Relaxed structures from a DFT study of these cases:
- the reaction O-H* + Ru(EtCp)2 → O-Ru(EtCp)* + EtCpH (Ru(EtCp)2 = bis(ethylcyclopentadienyl)ruthenium) at a full inhibitor layer of bis(dimethylamino)dimethylsilane (bound by SiMe2(NMe2)2 + H* → SiC4H12N* + C2H7N; 2.0 per nm²), less one molecule per cell, on β-Si3N4(0001) with 6.0 OH and 6.0 NH per nm²
- bis(ethylcyclopentadienyl)ruthenium adsorbed on a full inhibitor layer of bis(dimethylamino)dimethylsilane (bound by SiMe2(NMe2)2 + H* → SiC4H12N* + C2H7N; 2.0 per nm²), less one molecule per cell, on β-Si3N4(0001) with 6.0 OH and 6.0 NH per nm²
- the reaction O-[C4H12NSi]* + Ru(EtCp)2 → O-Ru(EtCp)* + [C4H12NSi]EtCp (Ru(EtCp)2 = bis(ethylcyclopentadienyl)ruthenium) at a full inhibitor layer of bis(dimethylamino)dimethylsilane (bound by SiMe2(NMe2)2 + H* → SiC4H12N* + C2H7N; 2.0 per nm²), less one molecule per cell, on β-Si3N4(0001) with 6.0 OH and 6.0 NH per nm²
- the reaction O-H* + Ru(EtCp)2 → O-Ru(EtCp)* + EtCpH (Ru(EtCp)2 = bis(ethylcyclopentadienyl)ruthenium) at a full inhibitor layer of bis(dimethylamino)dimethylsilane (bound by SiMe2(NMe2)2 + H* → SiC4H12N* + C2H7N; 2.0 per nm²) on β-Si3N4(0001) with 6.0 OH and 6.0 NH per nm²
- bis(ethylcyclopentadienyl)ruthenium adsorbed on a full inhibitor layer of bis(dimethylamino)dimethylsilane (bound by SiMe2(NMe2)2 + H* → SiC4H12N* + C2H7N; 2.0 per nm²) on β-Si3N4(0001) with 6.0 OH and 6.0 NH per nm²
- the reaction O-[C4H12NSi]* + Ru(EtCp)2 → O-Ru(EtCp)* + [C4H12NSi]EtCp (Ru(EtCp)2 = bis(ethylcyclopentadienyl)ruthenium) at a full inhibitor layer of bis(dimethylamino)dimethylsilane (bound by SiMe2(NMe2)2 + H* → SiC4H12N* + C2H7N; 2.0 per nm²) on β-Si3N4(0001) with 6.0 OH and 6.0 NH per nm²

They can include metastable forms and reference structures, such as a clean host or a free molecule. Learned potentials proposed many of the starting structures, and made any amorphous part.

A slab (C26H87N63O9RuSi48), relaxed in r2SCAN+rVV10 with the first 60 atoms held:
234
Lattice="13.1581 0 0 -6.5791 11.3953 0 0 0 30" pbc="T T F"
H 10.907 0.976 6
H 6.859 1.361 6
H 1.971 1.461 6
H 4.328 4.775 6
H 0.28 5.159 6
H 8.55 5.26 6
H -2.251 8.573 6
H 6.859 8.958 6
H 1.971 9.058 6
H 4.546 1.866 6.36
H -0.657 2.727 6.36
H 9.269 3.005 6.359
H -2.033 5.664 6.36
H 5.922 6.525 6.36
H 2.689 6.803 6.359
H 4.546 9.463 6.36
H -0.657 10.323 6.36
H -3.89 10.602 6.359
N 8.772 0 7.197
Si 10.487 0.212 7.197
Si 7.731 1.379 7.197
Si 1.52 2.207 7.197
N -0.203 2.392 7.197
N 4.609 2.426 7.197
N 8.752 2.779 7.197
N 2.193 3.798 7.197
Si 3.908 4.011 7.197
Si 1.152 5.177 7.197
Si 8.099 6.006 7.197
N -1.97 6.225 7.197
N 6.376 6.191 7.197
N 2.173 6.577 7.197
N -4.386 7.597 7.197
Si -2.672 7.809 7.197
Si 7.731 8.975 7.197
Si 1.52 9.804 7.197
N -0.203 9.989 7.197
N 4.609 10.023 7.197
N -4.406 10.375 7.197
N 4.386 0 8.649
N 10.985 1.02 8.649
N 1.97 1.372 8.649
N 6.783 1.406 8.649
Si 5.059 1.591 8.649
Si -1.152 2.42 8.649
Si 9.251 3.586 8.649
N -2.193 3.799 8.649
N 4.406 4.818 8.649
N 0.203 5.205 8.649
N 8.549 5.171 8.649
Si -1.52 5.389 8.649
Si 5.427 6.218 8.649
Si 2.672 7.384 8.649
N 4.386 7.597 8.649
N -2.173 8.617 8.649
N 1.97 8.969 8.649
N 6.782 9.003 8.649
Si 5.059 9.188 8.649
Si -1.152 10.017 8.649
Si -3.908 11.183 8.649
N 8.772 0.002 10.12
Si 10.493 0.199 10.105
Si 7.739 1.39 10.096
Si 1.509 2.21 10.094
N -0.218 2.392 10.098
N 4.62 2.412 10.106
N 8.765 2.789 10.095
N 2.192 3.8 10.121
Si 3.912 3.999 10.104
Si 1.159 5.188 10.095
Si 8.088 6.008 10.095
N -1.964 6.21 10.104
N 6.361 6.189 10.1
N 2.186 6.585 10.092
N -4.388 7.598 10.118
Si -2.668 7.798 10.103
Si 7.738 8.987 10.099
Si 1.509 9.808 10.091
N -0.219 9.99 10.097
N 4.62 10.007 10.106
N -4.393 10.386 10.096
N 1.978 1.383 11.535
N 6.801 1.423 11.549
N 0.216 5.224 11.544
N 8.558 5.181 11.536
Si 2.673 7.398 11.546
N 1.981 8.979 11.525
N 10.987 0.997 11.562
Si 5.082 1.589 11.574
Si -1.156 2.399 11.565
Si 9.25 3.599 11.554
N 4.4 4.8 11.562
Si -1.504 5.384 11.568
Si 5.422 6.197 11.566
N -2.178 8.6 11.559
N 6.801 9.021 11.554
Si 5.082 9.179 11.57
Si -1.157 9.999 11.564
Si -3.906 11.198 11.554
N 4.39 0 11.67
N -2.191 3.793 11.67
N 4.39 7.591 11.665
N -0.13 2.396 12.92
N 6.445 6.185 12.924
N 2.172 6.521 12.946
N -0.126 9.993 12.913
Si 10.501 0.225 13.037
Si 7.737 1.324 13.008
Si 1.548 2.211 12.999
N 4.59 2.458 12.995
N 8.754 2.718 12.956
Si 3.901 4.035 13.036
Si 1.145 5.136 13.006
Si 8.125 6.009 13.001
N -1.999 6.248 12.99
Si -2.675 7.831 13.032
Si 7.728 8.938 13.02
Si 1.551 9.803 12.99
N 4.592 10.038 12.993
N -4.402 10.322 12.956
N 2.201 3.79 13.153
N -4.376 7.587 13.159
N 2.22 11.377 13.156
H 4.104 1.831 13.638
H 9.533 2.635 13.606
H -2.496 5.624 13.626
H 2.952 6.438 13.594
H 4.097 9.41 13.628
H -3.624 10.244 13.607
H -0.574 2.741 13.761
H 5.986 6.464 13.781
H -0.58 10.287 13.768
H 8.443 4.193 14.147
H 1.847 7.981 14.118
H 1.872 0.417 14.191
H 6.036 1.932 14.222
H -0.578 5.767 14.165
H 6.031 9.583 14.217
O 10.977 1.105 14.311
O 6.778 1.312 14.33
O 2.07 1.364 14.305
O 4.34 4.94 14.313
O 8.638 5.139 14.295
O 0.174 5.163 14.319
O -2.206 8.727 14.3
O 2.053 8.923 14.274
O 6.776 8.968 14.35
H -0.694 3.349 15.881
Si 11.062 1.31 15.962
H 4.799 1.739 16.049
H 8.599 1.739 16.011
H 0.32 1.917 15.993
H 9.537 3.231 15.992
Si 4.225 5.103 15.97
H 1.816 5.774 16
H 5.869 6.952 15.962
H 2.897 7.176 15.999
Si -2.248 8.779 15.97
H -4.483 9.891 15.994
H -3.164 11.066 16.037
H 6.684 5.402 16.064
H 0.231 8.567 16.112
H 3.978 9.334 16.068
H -0.27 10.244 16.064
H 6.024 3.014 16.207
H -2.097 5.323 16.229
H 2.726 10.573 16.164
C -0.614 2.36 16.342
C 9.5 2.216 16.404
C 5.812 5.957 16.418
C 2.758 6.164 16.392
C -3.493 10.091 16.412
H 8.758 6.072 16.548
C -0.528 9.262 16.475
H -0.771 6.452 16.555
C 5.12 2.597 16.658
N -2.698 7.297 16.685
C 3.618 10.188 16.66
H 2.483 2.21 16.754
N 4.076 3.595 16.759
C -1.788 6.182 16.843
H 6.272 9.867 16.839
N 4.637 11.212 16.784
H 8.415 7.77 16.86
C 9.107 6.959 17.086
C 2.861 3.057 17.339
H -0.533 2.52 17.422
H 2.077 3.813 17.378
C 5.848 10.709 17.404
H 0.029 0.092 17.469
H 7.351 0.541 17.546
H 9.379 2.313 17.486
H 5.911 6.086 17.498
H 2.664 6.26 17.477
H -3.602 10.18 17.496
H 5.403 2.214 17.646
H -0.438 9.33 17.561
H 3.316 9.802 17.643
H -1.762 5.839 17.888
H 7.733 4.162 17.952
H 9.055 6.748 18.163
H 3.049 2.703 18.363
H 5.639 10.351 18.421
C 7.405 0.428 18.619
H 9.608 0.43 19.007
C 7.577 4.041 19.014
H 5.249 0.329 19.225
H 5.349 3.988 19.183
C 8.601 0.368 19.398
C 6.292 0.319 19.51
C 6.312 3.949 19.673
H 9.665 3.98 19.824
Ru 7.432 2.105 20.008
C 8.601 3.942 20.006
C 6.805 0.197 20.838
C 8.238 0.228 20.778
H 11.072 0.261 20.917
H 3.708 3.737 20.937
C 6.543 3.784 21.079
H 4.335 2.122 21.271
C 7.963 3.785 21.277
H 10.416 1.772 21.548
H 6.22 0.098 21.742
C 4.18 3.115 21.7
C 10.529 0.705 21.753
C 9.167 0.05 21.94
H 2.724 10.37 22.112
C 5.506 3.71 22.157
H 8.46 3.677 22.232
H 3.482 3.029 22.534
H 5.333 4.721 22.548
H 11.144 0.586 22.646
H 8.682 0.441 22.839
H 5.91 3.128 22.99

A slab (C26H87N63O9RuSi48), relaxed in r2SCAN+rVV10 with the first 60 atoms held:
234
Lattice="13.1581 0 0 -6.5791 11.3953 0 0 0 30" pbc="T T F"
H 10.907 0.976 6
H 6.859 1.361 6
H 1.971 1.461 6
H 4.328 4.775 6
H 0.28 5.159 6
H 8.55 5.26 6
H -2.251 8.573 6
H 6.859 8.958 6
H 1.971 9.058 6
H 4.546 1.866 6.36
H -0.657 2.727 6.36
H 9.269 3.005 6.359
H -2.033 5.664 6.36
H 5.922 6.525 6.36
H 2.689 6.803 6.359
H 4.546 9.463 6.36
H -0.657 10.323 6.36
H -3.89 10.602 6.359
N 8.772 0 7.197
Si 10.487 0.212 7.197
Si 7.731 1.379 7.197
Si 1.52 2.207 7.197
N -0.203 2.392 7.197
N 4.609 2.426 7.197
N 8.752 2.779 7.197
N 2.193 3.798 7.197
Si 3.908 4.011 7.197
Si 1.152 5.177 7.197
Si 8.099 6.006 7.197
N -1.97 6.225 7.197
N 6.376 6.191 7.197
N 2.173 6.577 7.197
N -4.386 7.597 7.197
Si -2.672 7.809 7.197
Si 7.731 8.975 7.197
Si 1.52 9.804 7.197
N -0.203 9.989 7.197
N 4.609 10.023 7.197
N -4.406 10.375 7.197
N 4.386 0 8.649
N 10.985 1.02 8.649
N 1.97 1.372 8.649
N 6.783 1.406 8.649
Si 5.059 1.591 8.649
Si -1.152 2.42 8.649
Si 9.251 3.586 8.649
N -2.193 3.799 8.649
N 4.406 4.818 8.649
N 0.203 5.205 8.649
N 8.549 5.171 8.649
Si -1.52 5.389 8.649
Si 5.427 6.218 8.649
Si 2.672 7.384 8.649
N 4.386 7.597 8.649
N -2.173 8.617 8.649
N 1.97 8.969 8.649
N 6.782 9.003 8.649
Si 5.059 9.188 8.649
Si -1.152 10.017 8.649
Si -3.908 11.183 8.649
N 8.769 0.001 10.119
Si 10.49 0.199 10.099
Si 7.738 1.391 10.097
Si 1.508 2.209 10.096
N -0.218 2.393 10.097
N 4.615 2.411 10.104
N 8.765 2.789 10.093
N 2.191 3.799 10.121
Si 3.911 3.999 10.103
Si 1.159 5.189 10.099
Si 8.087 6.009 10.092
N -1.959 6.211 10.103
N 6.36 6.189 10.098
N 2.187 6.586 10.094
N -4.386 7.597 10.118
Si -2.667 7.798 10.103
Si 7.739 8.985 10.103
Si 1.506 9.806 10.092
N -0.22 9.991 10.096
N 4.623 10.009 10.103
N -4.395 10.387 10.099
N 10.974 1.009 11.549
N 1.968 1.382 11.541
N 6.797 1.434 11.548
Si 9.253 3.603 11.548
N 8.555 5.181 11.53
N 1.973 8.976 11.529
Si 5.076 1.587 11.569
Si -1.16 2.404 11.56
N 4.401 4.799 11.56
N 0.22 5.228 11.552
Si -1.499 5.388 11.569
Si 5.421 6.2 11.564
Si 2.674 7.401 11.551
N -2.178 8.6 11.558
N 6.806 9.013 11.561
Si 5.086 9.182 11.569
Si -1.157 10 11.563
Si -3.913 11.197 11.559
N -2.189 3.8 11.662
N 4.39 7.594 11.662
N -2.194 11.393 11.67
N -0.145 2.404 12.923
N 6.448 6.201 12.917
N -0.125 10.006 12.911
Si 10.486 0.222 13.01
Si 7.731 1.342 13.009
Si 1.534 2.214 13.003
N 4.576 2.449 12.99
N 8.765 2.724 12.953
Si 3.897 4.031 13.03
Si 1.146 5.145 13.018
Si 8.128 6.01 12.995
N -1.994 6.25 12.987
N 2.175 6.527 12.954
Si -2.666 7.83 13.033
Si 7.722 8.939 13.036
Si 1.555 9.811 12.99
N 4.592 10.06 12.959
N -4.412 10.329 12.971
N 2.206 11.39 13.147
N 2.196 3.79 13.158
N -4.369 7.588 13.163
H 4.081 1.822 13.625
H 9.555 2.62 13.588
H -2.47 5.621 13.634
H 2.954 6.448 13.605
H -3.629 10.239 13.616
H 4.274 9.437 13.695
H -0.563 10.365 13.749
H -0.595 2.752 13.76
H 5.987 6.474 13.775
H 8.452 4.168 14.08
H 1.849 0.408 14.164
H 6.01 1.972 14.168
H 1.856 8.008 14.169
O 10.942 1.105 14.298
O 2.033 1.356 14.311
O 6.765 1.375 14.324
O 4.36 4.921 14.304
O 8.621 5.114 14.274
H -0.527 5.807 14.26
O -2.176 8.725 14.295
O 2.052 8.955 14.298
O 0.199 5.164 14.352
O 6.814 8.925 14.397
H 6.287 9.716 14.598
Si 11.075 0.957 15.94
H 6.797 5.039 15.918
Si -1.95 8.83 15.939
H -0.591 10.901 15.888
H -0.056 2.389 16.023
Si 4.32 5.027 15.968
H -2.442 5.384 16.012
H 2.024 5.987 15.991
H -3.634 6.679 15.984
H 6.158 6.661 16.03
H 3.261 7.245 15.985
H 0.457 9.488 15.973
H 3.598 9.653 15.971
H 4.566 1.632 16.053
H -3.61 10.646 16.14
H -1.53 3.334 16.223
H -4.395 9.072 16.184
H 8.749 0.167 16.279
H 8.832 1.916 16.338
C -0.488 9.903 16.326
N 5.295 10.861 16.337
H 5.895 2.741 16.443
C 6.02 5.637 16.397
C 3.001 6.265 16.394
H 5.06 8.778 16.447
H 2.254 2.326 16.545
C -1.043 2.392 16.491
C -2.773 6.293 16.534
C -3.52 9.627 16.533
C 9.354 1.003 16.638
N -1.711 7.276 16.607
C 4.474 9.688 16.62
C 4.893 2.428 16.739
N 3.967 3.542 16.743
H 0.601 0.26 16.856
H -0.154 5.89 16.892
H 1.936 3.973 17.1
H 6.993 9.925 17.122
C 2.637 3.142 17.169
C 6.48 10.887 17.185
C -0.559 6.805 17.344
H 8.371 4.193 17.352
H 0.234 7.552 17.353
H -0.417 10.043 17.409
H 6.213 5.645 17.471
H -3.12 6 17.532
H 2.898 6.382 17.476
H -0.898 2.392 17.574
H -3.567 9.692 17.623
H 9.362 0.98 17.731
H 4.969 1.975 17.737
H 4.123 9.662 17.663
H 7.799 7.685 18.102
H 2.656 2.795 18.211
H 6.241 11.066 18.245
C 8.396 3.964 18.406
H -0.821 6.568 18.387
H 6.23 3.725 18.937
H 10.586 3.996 18.873
H 5.264 7.135 18.868
C 7.981 7.488 19.149
C 7.266 3.721 19.246
C 9.57 3.863 19.213
H -2.947 7.621 19.305
C -3.898 7.449 19.786
C 5.493 7.264 19.929
H 5.369 9.43 19.909
Ru 8.313 5.486 19.959
C 6.974 7.208 20.128
H 3.829 8.631 20.251
C 4.906 8.587 20.425
C 9.161 3.561 20.548
H 5.018 6.431 20.457
C 7.731 3.47 20.577
C -4.107 7.144 21.167
H 9.82 3.427 21.392
C 7.645 6.999 21.376
H 5.085 8.714 21.494
H 5.91 3.613 21.643
H 6.648 2.027 21.689
C 6.871 3.1 21.744
H -3.338 7.048 21.918
H 7.16 6.782 22.316
C 7.491 3.414 23.099
H 7.761 4.47 23.162
H 8.397 2.828 23.266
H 6.797 3.184 23.908

A slab (C26H87N63O9RuSi48), relaxed in r2SCAN+rVV10 with the first 60 atoms held:
234
Lattice="13.1581 0 0 -6.5791 11.3953 0 0 0 30" pbc="T T F"
H 10.907 0.976 6
H 6.859 1.361 6
H 1.971 1.461 6
H 4.328 4.775 6
H 0.28 5.159 6
H 8.55 5.26 6
H -2.251 8.573 6
H 6.859 8.958 6
H 1.971 9.058 6
H 4.546 1.866 6.36
H -0.657 2.727 6.36
H 9.269 3.005 6.359
H -2.033 5.664 6.36
H 5.922 6.525 6.36
H 2.689 6.803 6.359
H 4.546 9.463 6.36
H -0.657 10.323 6.36
H -3.89 10.602 6.359
N 8.772 0 7.197
Si 10.487 0.212 7.197
Si 7.731 1.379 7.197
Si 1.52 2.207 7.197
N -0.203 2.392 7.197
N 4.609 2.426 7.197
N 8.752 2.779 7.197
N 2.193 3.798 7.197
Si 3.908 4.011 7.197
Si 1.152 5.177 7.197
Si 8.099 6.006 7.197
N -1.97 6.225 7.197
N 6.376 6.191 7.197
N 2.173 6.577 7.197
N -4.386 7.597 7.197
Si -2.672 7.809 7.197
Si 7.731 8.975 7.197
Si 1.52 9.804 7.197
N -0.203 9.989 7.197
N 4.609 10.023 7.197
N -4.406 10.375 7.197
N 4.386 0 8.649
N 10.985 1.02 8.649
N 1.97 1.372 8.649
N 6.783 1.406 8.649
Si 5.059 1.591 8.649
Si -1.152 2.42 8.649
Si 9.251 3.586 8.649
N -2.193 3.799 8.649
N 4.406 4.818 8.649
N 0.203 5.205 8.649
N 8.549 5.171 8.649
Si -1.52 5.389 8.649
Si 5.427 6.218 8.649
Si 2.672 7.384 8.649
N 4.386 7.597 8.649
N -2.173 8.617 8.649
N 1.97 8.969 8.649
N 6.782 9.003 8.649
Si 5.059 9.188 8.649
Si -1.152 10.017 8.649
Si -3.908 11.183 8.649
N 8.771 0.001 10.12
Si 10.492 0.2 10.102
Si 7.739 1.39 10.095
Si 1.509 2.209 10.095
N -0.218 2.392 10.097
N 4.616 2.411 10.104
N 8.766 2.788 10.093
N 2.191 3.8 10.121
Si 3.911 3.999 10.104
Si 1.159 5.188 10.099
Si 8.087 6.009 10.093
N -1.961 6.21 10.104
N 6.36 6.19 10.098
N 2.186 6.587 10.095
N -4.388 7.599 10.12
Si -2.667 7.797 10.104
Si 7.738 8.987 10.099
Si 1.508 9.807 10.093
N -0.219 9.988 10.098
N 4.619 10.008 10.105
N -4.393 10.386 10.096
N 1.977 1.382 11.536
N 6.798 1.427 11.545
Si 9.252 3.601 11.549
N 8.558 5.181 11.53
N 1.978 8.979 11.532
N 10.982 1.003 11.555
Si 5.078 1.586 11.569
Si -1.156 2.401 11.563
N 4.401 4.8 11.56
N 0.219 5.225 11.551
Si -1.501 5.385 11.571
Si 5.422 6.199 11.565
Si 2.672 7.399 11.552
N -2.177 8.598 11.56
N 6.8 9.022 11.551
Si 5.08 9.183 11.572
Si -1.156 9.997 11.565
Si -3.908 11.196 11.555
N -2.189 3.796 11.666
N 4.389 7.594 11.668
N -2.19 11.392 11.669
N -0.132 2.397 12.919
N 6.449 6.192 12.917
N -0.127 9.995 12.917
Si 10.49 0.235 13.028
Si 7.73 1.335 13.005
Si 1.546 2.211 12.999
N 4.582 2.45 12.99
N 8.755 2.723 12.951
Si 3.902 4.032 13.032
Si 1.145 5.139 13.016
Si 8.129 6.007 12.996
N -1.994 6.249 12.99
N 2.172 6.524 12.954
Si -2.669 7.829 13.035
Si 7.727 8.932 13.017
Si 1.552 9.809 12.995
N 4.59 10.052 12.99
N -4.406 10.32 12.96
N 2.201 3.79 13.158
N -4.371 7.585 13.163
N 2.21 11.387 13.153
H 4.089 1.824 13.627
H 9.54 2.628 13.593
H -2.472 5.622 13.638
H 2.951 6.444 13.604
H 4.114 9.431 13.644
H -3.623 10.23 13.606
H -0.584 2.712 13.767
H 5.997 6.491 13.771
H -0.57 10.338 13.759
H 8.45 4.181 14.114
H 1.873 0.4 14.152
H 6.014 1.959 14.178
H -0.545 5.794 14.229
H 1.864 8.006 14.166
H 6.034 9.575 14.232
O 10.948 1.149 14.287
O 2.061 1.348 14.298
O 6.759 1.346 14.316
O 4.365 4.921 14.306
O 8.635 5.127 14.282
O 0.188 5.162 14.342
O -2.202 8.726 14.303
O 6.766 8.941 14.339
O 2.066 8.952 14.296
H -0.699 10.859 15.935
Si 10.958 1.226 15.951
H 0.22 1.817 15.99
H -0.789 3.254 15.985
Si 4.323 5.079 15.967
H 6.802 5.281 15.96
H 1.961 5.887 15.966
H 6.027 6.855 15.959
H 3.12 7.221 15.977
Si -2.1 8.823 15.963
H 0.32 9.426 15.979
H 8.487 1.609 16.064
H 4.789 1.714 16.119
H 9.395 3.12 16.094
H -4.568 9.181 16.118
H -3.684 10.706 16.113
H 9.203 6.773 16.323
C -0.706 2.239 16.387
H 6.056 2.921 16.416
H -2.861 5.401 16.426
C 5.963 5.843 16.378
C 2.916 6.223 16.377
C -0.608 9.855 16.363
C 9.388 2.086 16.456
C -3.669 9.677 16.492
H 2.461 2.265 16.639
N -1.94 7.282 16.687
H 2.385 10.779 16.674
H 6.572 11 16.732
N 4.469 11.071 16.667
C 5.093 2.547 16.77
N 4.094 3.596 16.79
C -3.076 6.392 16.847
H 3.331 9.303 16.8
H 5.782 9.426 16.783
H -0.459 5.793 16.88
C 3.289 10.353 17.111
C 5.705 10.466 17.124
C 2.805 3.109 17.248
H 2.047 3.89 17.192
H 0.102 7.442 17.163
C -0.739 6.765 17.308
H -0.505 9.976 17.444
H 9.302 2.128 17.544
H -0.599 2.325 17.471
H 6.115 5.926 17.457
H 2.8 6.328 17.459
H -3.742 9.735 17.581
H 5.25 2.129 17.773
H 7.996 4.378 17.844
H -3.342 6.26 17.905
H 7.453 7.955 18.083
H 3.187 10.375 18.206
H 5.778 10.459 18.221
H 2.871 2.771 18.291
H -0.88 6.622 18.39
H 4.833 7.655 18.404
C 7.849 4.285 18.909
H 5.625 4.093 19.099
C 7.442 7.874 19.16
C 4.848 7.806 19.487
C 6.594 4.139 19.578
H 4.484 8.828 19.65
H 9.936 4.39 19.717
H -3.542 7.965 19.7
H 2.87 6.988 19.829
C 8.876 4.291 19.901
H 4.181 5.797 19.928
C 6.265 7.737 19.968
C 8.586 7.88 20.016
Ru 7.548 5.98 20.235
C 3.898 6.825 20.161
C 6.835 4.054 20.989
C 8.253 4.151 21.18
H 3.913 6.936 21.247
C 6.699 7.658 21.332
C 8.126 7.745 21.362
H 4.851 4.239 21.705
C 5.798 3.806 22.039
H 5.628 2.724 22.11
H 8.766 4.13 22.13
H 6.056 7.563 22.193
H -4.412 7.711 22.245
C 6.161 4.347 23.416
H 6.365 5.418 23.364
H 7.051 3.858 23.814
H 5.349 4.182 24.126

A slab (C12H69N63O9Si48), relaxed in r2SCAN+rVV10 with the first 60 atoms held:
201
Lattice="13.1581 0 0 -6.5791 11.3953 0 0 0 25" pbc="T T F"
H 10.907 0.976 6
H 6.859 1.361 6
H 1.971 1.461 6
H 4.328 4.775 6
H 0.28 5.159 6
H 8.55 5.26 6
H -2.251 8.573 6
H 6.859 8.958 6
H 1.971 9.058 6
H 4.546 1.866 6.36
H -0.657 2.727 6.36
H 9.269 3.005 6.359
H -2.033 5.664 6.36
H 5.922 6.525 6.36
H 2.689 6.803 6.359
H 4.546 9.463 6.36
H -0.657 10.323 6.36
H -3.89 10.602 6.359
N 8.772 0 7.197
Si 10.487 0.212 7.197
Si 7.731 1.379 7.197
Si 1.52 2.207 7.197
N -0.203 2.392 7.197
N 4.609 2.426 7.197
N 8.752 2.779 7.197
N 2.193 3.798 7.197
Si 3.908 4.011 7.197
Si 1.152 5.177 7.197
Si 8.099 6.006 7.197
N -1.97 6.225 7.197
N 6.376 6.191 7.197
N 2.173 6.577 7.197
N -4.386 7.597 7.197
Si -2.672 7.809 7.197
Si 7.731 8.975 7.197
Si 1.52 9.804 7.197
N -0.203 9.989 7.197
N 4.609 10.023 7.197
N -4.406 10.375 7.197
N 4.386 0 8.649
N 10.985 1.02 8.649
N 1.97 1.372 8.649
N 6.783 1.406 8.649
Si 5.059 1.591 8.649
Si -1.152 2.42 8.649
Si 9.251 3.586 8.649
N -2.193 3.799 8.649
N 4.406 4.818 8.649
N 0.203 5.205 8.649
N 8.549 5.171 8.649
Si -1.52 5.389 8.649
Si 5.427 6.218 8.649
Si 2.672 7.384 8.649
N 4.386 7.597 8.649
N -2.173 8.617 8.649
N 1.97 8.969 8.649
N 6.782 9.003 8.649
Si 5.059 9.188 8.649
Si -1.152 10.017 8.649
Si -3.908 11.183 8.649
N 8.771 0 10.12
Si 10.49 0.201 10.1
Si 7.738 1.389 10.102
Si 1.506 2.21 10.092
N -0.22 2.394 10.096
N 4.622 2.414 10.103
N 8.764 2.789 10.098
N 2.191 3.798 10.12
Si 3.911 3.999 10.1
Si 1.159 5.188 10.102
Si 8.086 6.008 10.092
N -1.958 6.212 10.103
N 6.359 6.192 10.096
N 2.186 6.588 10.098
N 8.771 7.597 10.119
Si -2.668 7.798 10.1
Si 7.738 8.986 10.102
Si 1.506 9.806 10.092
N -0.22 9.991 10.096
N 4.622 10.011 10.103
N -4.394 10.386 10.098
N 1.966 1.38 11.534
N 8.546 5.179 11.533
N 1.966 8.977 11.534
N 10.973 1.012 11.553
N 6.803 1.425 11.559
Si 5.083 1.591 11.569
Si -1.16 2.408 11.559
Si 9.25 3.605 11.554
N 4.394 4.81 11.553
N 0.224 5.224 11.559
Si -1.496 5.389 11.57
Si 5.42 6.206 11.56
Si 2.672 7.403 11.554
N -2.185 8.609 11.553
N 6.803 9.022 11.559
Si 5.083 9.188 11.569
Si -1.16 10.004 11.56
Si -3.908 11.201 11.555
N 4.388 0.002 11.666
N -2.191 3.8 11.666
N 4.388 7.599 11.665
N -0.134 2.417 12.915
N 6.445 6.216 12.915
N -0.134 10.015 12.914
Si 10.483 0.228 13.015
Si 7.721 1.351 13.031
Si 1.547 2.219 12.993
N 4.583 2.464 12.961
N 8.752 2.736 12.97
Si 3.904 4.026 13.015
Si 1.142 5.15 13.031
Si 8.126 6.018 12.992
N -1.996 6.263 12.961
N 2.174 6.534 12.97
Si -2.675 7.825 13.015
Si 7.72 8.949 13.033
Si 1.547 9.815 12.993
N 4.583 10.062 12.959
N -4.406 10.334 12.971
N 8.781 -0.001 13.157
N 2.202 3.798 13.158
N -4.377 7.596 13.158
H 9.54 2.635 13.608
H 2.962 6.433 13.607
H -3.618 10.232 13.608
H 4.246 1.839 13.687
H -0.572 2.799 13.743
H -2.335 5.638 13.687
H 6.007 6.593 13.744
H 4.257 9.438 13.691
H -0.571 10.396 13.743
H 1.864 0.392 14.111
H 8.443 4.189 14.107
H 1.865 7.986 14.108
O 10.955 1.109 14.301
O 2.026 1.34 14.292
O 4.378 4.907 14.301
O 8.606 5.137 14.29
O -2.201 8.707 14.301
O 2.025 8.935 14.291
O 6.807 1.338 14.387
O 0.228 5.138 14.386
O 6.808 8.935 14.389
H 6.256 2.117 14.571
H -0.326 5.915 14.567
H 6.268 9.719 14.59
Si 11.306 1.014 15.908
H 0.446 1.969 15.911
H 3.35 2.393 15.895
H -0.774 3.233 15.948
Si 4.722 4.813 15.911
H 7.026 5.75 15.907
H -3.232 6.198 15.891
Si -1.86 8.614 15.911
H 0.444 9.553 15.908
H 3.377 9.976 15.87
H -0.766 10.826 15.948
H 5.819 7.025 15.954
H 4.606 1.206 16.232
H -1.981 5.008 16.237
C -0.525 2.239 16.329
N 5.261 3.207 16.29
C 6.059 6.027 16.33
N -1.322 7.01 16.293
H 4.632 8.8 16.251
C -0.524 9.831 16.33
N 5.279 10.805 16.279
H 8.894 0.794 16.435
H 2.304 4.617 16.422
H -4.283 8.431 16.401
C 4.231 2.199 16.506
C -2.354 6.004 16.506
C 4.249 9.796 16.499
H 9.433 2.462 16.576
H 2.858 6.279 16.568
H -3.716 10.087 16.569
C 9.716 1.425 16.783
C 3.13 5.24 16.776
C -3.455 9.043 16.77
H 7.211 3.685 16.922
H 0.625 7.491 16.934
H -5.937 11.297 16.927
H 6.807 1.971 16.976
H 0.227 5.775 16.978
H 6.822 9.581 16.995
C 6.415 2.977 17.148
C -0.17 6.778 17.154
C 6.425 10.587 17.152
H -0.421 2.328 17.414
H 6.171 6.11 17.415
H -0.413 9.92 17.414
H 3.913 9.77 17.547
H 3.913 2.152 17.559
H -2.678 5.961 17.558
H 9.799 1.316 17.868
H 3.206 5.13 17.861
H -3.392 8.921 17.855
H 6.166 3.063 18.218
H -0.423 6.857 18.223
H 6.165 10.683 18.218
